Relaxed structures: amorphous Fe57B23Co20

A learned potential made each cell by melting and quenching, and DFT then relaxed it at 0 K.

A cell of the glass, with its volume free (B22Co20Fe56), relaxed in r2SCAN:
98
Lattice="10.0029 0 0 0 10.0029 0 0 0 10.0029" pbc="T T T"
Fe 4.789 2.808 0.04
B 2.073 7.885 0.029
B 6.156 8.583 0.005
Co 8.651 6.066 0.175
Fe 9.953 8.284 0.167
Fe 7.393 1.991 0.271
Co 6.171 6.62 0.307
Co 2.964 4.682 0.37
Fe 1.94 0.01 0.472
Fe 2.203 2.487 0.498
Fe 5.476 0.429 0.667
Fe 9.961 1.967 0.666
Co 1.045 6.226 0.858
Fe 3.841 6.918 1.015
B 7.801 7.644 0.987
Co 7.717 9.659 0.977
B 3.645 1.382 1.345
Fe 8.98 3.986 1.343
B 1.236 4.216 1.454
Co 5.094 4.626 1.546
Co 9.842 9.924 1.808
B 6.888 3.501 1.913
Fe 1.843 8.21 2.087
Co 4.086 9.613 2.24
Fe 6.214 8.153 2.312
Co 5.415 2.15 2.399
Fe 7.371 5.71 2.352
Fe 9.408 7.674 2.436
Co 7.984 1.633 2.506
Fe 1.897 0.92 2.634
Fe 2.593 5.568 2.573
B 6.267 0.276 2.712
Fe 3.161 3.156 2.711
B 5.25 6.222 2.658
Fe 0.588 3.115 3.048
Fe 9.998 5.512 3.169
B 9.885 1.156 3.316
Co 3.959 7.576 3.418
Fe 8.191 3.573 3.662
B 7.899 7.253 3.668
B 2.7 9.19 3.681
Fe 8.046 9.5 3.709
Fe 5.899 4.243 3.817
Fe 3.806 0.988 4.235
Fe 0.657 9.413 4.184
Fe 1.784 7.169 4.262
Co 4.039 5.448 4.395
Co 5.335 9.209 4.44
Fe 6.138 6.856 4.505
Fe 6.289 1.522 4.566
Fe 1.879 4.503 4.706
Fe 1.444 1.872 4.901
Fe 8.92 1.537 5.022
Fe 8.071 5.541 5.046
Fe 4.011 3.107 5.136
Fe 9.276 7.742 5.096
B 0.401 5.87 5.237
Fe 9.689 3.787 5.599
Fe 2.616 9.327 5.698
Fe 7.087 3.353 5.878
Co 4.075 7.348 5.968
Co 7.24 9.7 5.976
B 5.935 8.159 6.166
B 2.084 3.279 6.342
Fe 1.352 7.432 6.536
Fe 0.189 0.071 6.563
Fe 5.923 5.353 6.566
B 9.432 6.104 6.616
B 6.359 1.45 6.713
Fe 3.493 5.099 6.684
Fe 4.789 9.918 6.762
Fe 2.55 1.311 6.902
Fe 7.659 7.199 6.884
Fe 1.134 4.979 7.119
Fe 4.684 2.507 7.307
Fe 8.329 1.676 7.38
B 3.355 8.357 7.531
B 8.333 9.447 7.531
Fe 0.464 2.544 7.733
Co 8.466 4.735 7.763
B 9.693 8.469 7.883
Fe 5.314 7.36 8.052
Co 6.673 3.034 8.204
Co 1.648 9.038 8.332
Fe 2.73 3.453 8.374
Fe 6.506 0.152 8.498
B 7.006 6.019 8.542
Co 0.144 6.638 8.507
Fe 2.701 6.462 8.606
B 1.482 1.148 8.784
Fe 4.855 5.022 8.874
Fe 3.666 0.978 8.977
Co 7.837 8.062 8.98
Fe 9.398 0.336 9.087
B 8.759 3.107 9.089
Fe 0.516 4.383 9.421
Fe 4.017 8.721 9.527
Fe 7.027 4.384 9.999

A cell of the glass, with its volume free (B24Co20Fe58), relaxed in r2SCAN:
102
Lattice="10.1072 0 0 0 10.1072 0 0 0 10.1072" pbc="T T T"
Co 4.055 4.875 0.045
Co 9.634 5.466 0.205
Fe 4.04 2.591 0.293
Fe 0.879 9.86 0.254
Fe 9.904 1.853 0.386
B 8.81 3.51 0.434
Fe 8.747 8.245 0.536
Fe 6.45 10.037 0.537
B 5.786 4.069 0.552
B 7.753 6.383 0.712
Co 6.81 2.4 0.78
Fe 4.622 8.552 1.396
B 1.155 5.616 1.456
Fe 5.677 6.04 1.455
Fe 2.031 1.594 1.643
Fe 1.023 7.765 1.733
Fe 8.643 0.254 1.836
Fe 7.593 4.609 1.808
Fe 3.291 6.499 1.831
B 2.626 9.561 1.77
Fe 0.221 3.841 2.043
Fe 2.643 4.067 2.027
Fe 4.498 0.85 2.07
Fe 9.178 6.442 2.343
Fe 6.879 8.235 2.281
B 0.119 1.53 2.405
Fe 5.07 3.515 2.401
Co 6.598 1.307 2.842
Fe 8.483 2.621 2.818
Co 0.932 9.82 2.948
B 3.156 2.384 3.147
B 5.019 7.387 3.125
Co 8.941 8.546 3.279
Fe 1.507 5.789 3.444
Co 4.398 5.44 3.651
Fe 2.972 8.028 3.718
B 7.453 9.828 3.702
Fe 2.994 0.409 3.866
Fe 6.649 6.108 3.884
Fe 5.361 9.37 3.939
Co 1.158 2.249 3.961
Fe 8.96 4.87 4.045
Fe 9.28 0.809 4.264
Fe 6.739 3.564 4.298
Co 0.612 7.74 4.343
B 0.723 4.083 4.423
Fe 4.657 2.398 4.499
Fe 2.816 3.999 4.66
B 4.98 7.384 4.934
Fe 8.616 6.933 5.107
Fe 6.772 1.155 5.166
B 4.517 0.505 5.384
Fe 9.163 3.102 5.487
B 7.309 5.027 5.641
Co 3.316 6.287 5.599
Fe 8.259 9.291 5.67
Co 0.839 9.72 5.748
B 0.565 1.586 5.804
Fe 0.995 5.651 5.806
B 1.87 7.761 5.873
Fe 5.178 4.602 6.025
Fe 3.48 8.939 5.966
Fe 2.649 1.326 6.066
B 3.551 3.202 6.357
Fe 6.579 6.893 6.437
Co 1.328 3.361 6.604
Fe 5.768 9.397 6.588
Co 8.88 1.145 6.748
Fe 5.115 1.93 6.741
B 4.641 7.462 6.721
Co 8.864 5.226 6.838
Fe 7.224 3.13 6.934
Fe 0.104 7.598 6.855
B 8.168 7.954 7.068
B 6.935 0.945 7.252
B 3.951 0.317 7.544
B 6.825 5.123 7.463
Fe 3.024 4.782 7.625
Co 2.596 7.201 7.701
Fe 2.007 9.517 7.931
Fe 0.675 1.448 8.069
Co 0.697 5.463 8.118
Fe 3.145 2.251 8.234
Co 9.544 9.397 8.173
Fe 5.068 6.069 8.288
Fe 9.447 3.501 8.404
Fe 7.257 9.271 8.482
Co 5.422 3.625 8.561
Fe 8.205 6.71 8.601
Fe 4.576 8.586 8.556
Co 5.529 1.072 8.809
Fe 7.962 1.718 8.956
Fe 0.519 7.61 9.227
Fe 7.403 4.596 9.416
B 1.88 1.615 9.753
Fe 1.489 3.664 9.832
Fe 2.153 5.999 9.844
B 8.756 0.084 9.913
Co 6.378 7.575 9.905
Fe 3.5 0.296 9.96
B 4.344 6.96 10.08
Fe 2.695 8.243 10.095

A cell of the glass, with its volume free (B22Co20Fe56), relaxed in r2SCAN:
98
Lattice="9.9958 0 0 0 9.9958 0 0 0 9.9958" pbc="T T T"
B 9.934 8.268 0.048
Fe 4.052 5.869 0.136
Co 8.709 0.003 0.236
Fe 5.082 0.999 0.317
Fe 1.461 5.981 0.366
Fe 2.153 8.193 0.562
B 9.294 2.345 0.747
Fe 7.31 7.943 0.873
B 3.833 2.487 1.271
B 5.647 6.531 1.304
Fe 4.886 8.636 1.381
Fe 7.453 3.284 1.495
Fe 2.679 4.274 1.527
Fe 0.577 9.935 1.515
Fe 3.117 0.375 1.629
Fe 6.989 0.815 1.625
Fe 1.458 2.228 1.575
Fe 9.887 4.496 1.714
B 5.452 2.269 1.891
Fe 5.182 4.425 2.007
Co 7.616 5.689 1.965
Fe 9.853 7.555 1.992
Co 3.473 6.662 2.111
B 8.418 9.422 2.269
B 6.577 9.026 2.628
Fe 9.196 1.736 2.861
Co 1.372 5.963 2.98
Fe 5.019 0.447 3.211
Co 2.064 8.483 3.154
Fe 3.803 2.659 3.291
B 9.229 5.941 3.336
Co 5.651 6.373 3.306
Co 7.947 7.742 3.353
Co 6.542 2.571 3.529
B 6.696 4.541 3.526
Fe 8.696 4.002 3.599
Co 1.307 3.56 3.722
Fe 1.774 1.035 3.753
B 3.953 7.327 3.939
Fe 9.755 9.485 3.882
Fe 3.337 5.151 3.954
Fe 7.362 0.248 4.13
Co 0.16 7.311 4.485
Fe 5.935 8.268 4.655
Fe 7.547 5.963 4.825
Fe 3.586 9.092 4.839
B 9.713 2.963 4.962
B 3.035 3.363 5.05
Fe 5.153 4.131 5.15
B 5.347 0.092 5.327
Fe 2.361 7.086 5.333
Fe 3.664 1.384 5.392
Fe 0.017 5.079 5.468
Co 9.054 1.169 5.581
Fe 7.689 3.63 5.647
Fe 6.013 1.923 5.704
Co 4.658 6.524 5.722
Co 8.315 8.081 5.728
Co 1.345 9.604 5.667
Fe 1.417 2.39 5.969
Fe 2.473 4.92 6.34
B 6.381 5.265 6.409
B 9.55 9.371 6.623
Fe 7.015 9.797 6.613
Fe 0.512 7.367 6.809
B 2.608 8.681 6.951
Fe 4.714 8.856 6.988
B 0.477 0.897 7.063
B 7.514 1.905 7.082
Fe 3.851 3.088 7.135
Fe 6.515 7.298 7.079
Fe 9.409 3.058 7.354
Fe 8.217 5.592 7.428
Fe 2.589 0.846 7.503
Fe 6.482 3.603 7.728
Fe 4.802 5.358 7.785
Fe 5.25 1.297 7.907
B 1.681 3.029 7.883
Co 8.708 0.604 7.976
Fe 0.574 5.251 7.992
Fe 2.778 6.963 8.137
Fe 8.706 8.214 8.283
Fe 0.967 9.243 8.394
Fe 2.811 4.504 8.812
B 7.259 7.03 8.949
B 0.731 7.213 8.882
Co 6.566 9.452 9.037
Fe 3.686 9.37 9.077
Fe 0.5 1.533 9.158
Co 5.264 7.483 9.204
Fe 7.379 1.936 9.321
Fe 2.984 2.1 9.453
Co 8.507 3.988 9.461
Co 4.989 3.407 9.679
Co 0.838 3.679 9.735
Fe 6.549 5.295 9.799
B 1.975 0.323 9.907
Fe 9.028 6.281 9.861

A cell of the glass, with its volume free (B24Co20Fe58), relaxed in r2SCAN:
102
Lattice="10.1166 0 0 0 10.1166 0 0 0 10.1166" pbc="T T T"
Fe 3.191 2.096 0.199
Fe 0.874 2.56 0.158
Fe 3.083 8.874 0.245
Fe 6.801 1.978 0.287
Fe 0.836 5.523 0.257
Fe 8.792 6.479 0.305
Fe 8.774 8.931 0.284
Fe 5.076 4.173 0.384
Co 5.252 10.006 0.556
B 7.157 4.071 0.804
B 6.771 5.843 0.924
Co 0.62 8.105 0.986
B 1.947 0.83 1.089
B 4.921 1.9 1.144
Co 2.635 4.244 1.347
Fe 4.933 6.934 1.273
Fe 10.078 0.538 1.516
B 0.28 3.856 1.699
Fe 2.443 6.93 1.704
B 3.514 0.701 1.802
Fe 7.62 0.198 1.911
B 6.011 8.692 1.92
Fe 8.791 2.5 2.015
B 10.002 6.667 2.145
Fe 8.555 4.978 2.215
Fe 7.556 7.293 2.338
Fe 6.441 2.818 2.51
Fe 1.792 9.561 2.594
Fe 1.469 2.341 2.657
Fe 4.075 3.033 2.736
Fe 5.885 5.185 2.678
Fe 5.375 0.665 2.785
Fe 4.046 8.753 2.758
Co 1.153 5.177 2.882
Co 9.368 8.813 3.052
B 5.5 7.277 3.22
Fe 3.662 5.986 3.66
Co 9.848 1.018 3.796
Fe 1.302 7.481 3.753
Fe 6.567 9.038 3.878
Fe 2.992 0.985 4.06
Fe 9.259 6.223 4.092
Fe 9.952 3.715 4.219
Fe 7.573 1.483 4.371
Fe 7.422 4.046 4.352
B 8.093 7.868 4.414
Fe 2.545 3.63 4.533
B 2.908 8.969 4.476
B 4.639 9.744 4.519
Fe 6.678 6.388 4.7
B 1.66 5.545 4.821
Fe 5.125 1.694 4.902
Fe 5.01 4.397 5.048
B 9.73 8.035 4.98
Fe 4.754 7.711 5.199
Fe 1.024 9.552 5.173
Co 8.532 9.608 5.497
Fe 1.153 1.84 5.749
B 9.185 1.328 5.828
B 8.942 5.118 5.779
Co 2.564 7.389 5.762
Fe 6.147 9.454 6.123
Co 8.558 3.191 6.185
Fe 0.467 6.551 6.198
Co 3.181 5.226 6.326
Co 3.599 9.896 6.27
Fe 8.314 7.15 6.424
Fe 6.156 2.921 6.542
Co 0.988 4.134 6.537
Fe 3.587 2.65 6.672
Co 7.049 5.068 6.696
B 9.877 8.545 6.683
B 5.094 1.05 7.057
Fe 9.98 0.287 7.425
Fe 7.38 1.078 7.379
Fe 6.113 7.183 7.447
Fe 1.759 8.807 7.551
Fe 3.774 7.512 7.787
Fe 4.915 4.768 7.879
Fe 9.25 5.22 7.946
Fe 9.657 2.518 8.016
Fe 8.019 9.018 8.005
Co 1.786 1.893 8.066
Co 1.698 6.002 8.096
Fe 5.545 9.512 8.357
Fe 3.437 0.373 8.514
Co 7.365 3.27 8.527
B 8.023 6.985 8.501
Fe 10.024 7.637 8.591
B 0.763 4.091 8.695
Fe 5.009 2.282 8.75
Co 2.787 3.932 8.798
Co 7.043 5.407 9.144
B 5.317 6.33 9.334
B 1.804 7.518 9.502
Fe 1.024 10.003 9.51
B 4.743 7.97 9.575
Co 8.795 1.11 9.666
B 7.076 10.05 9.665
Fe 3.366 6.048 9.803
Co 6.724 7.862 9.996
Fe 9.068 3.9 10.068
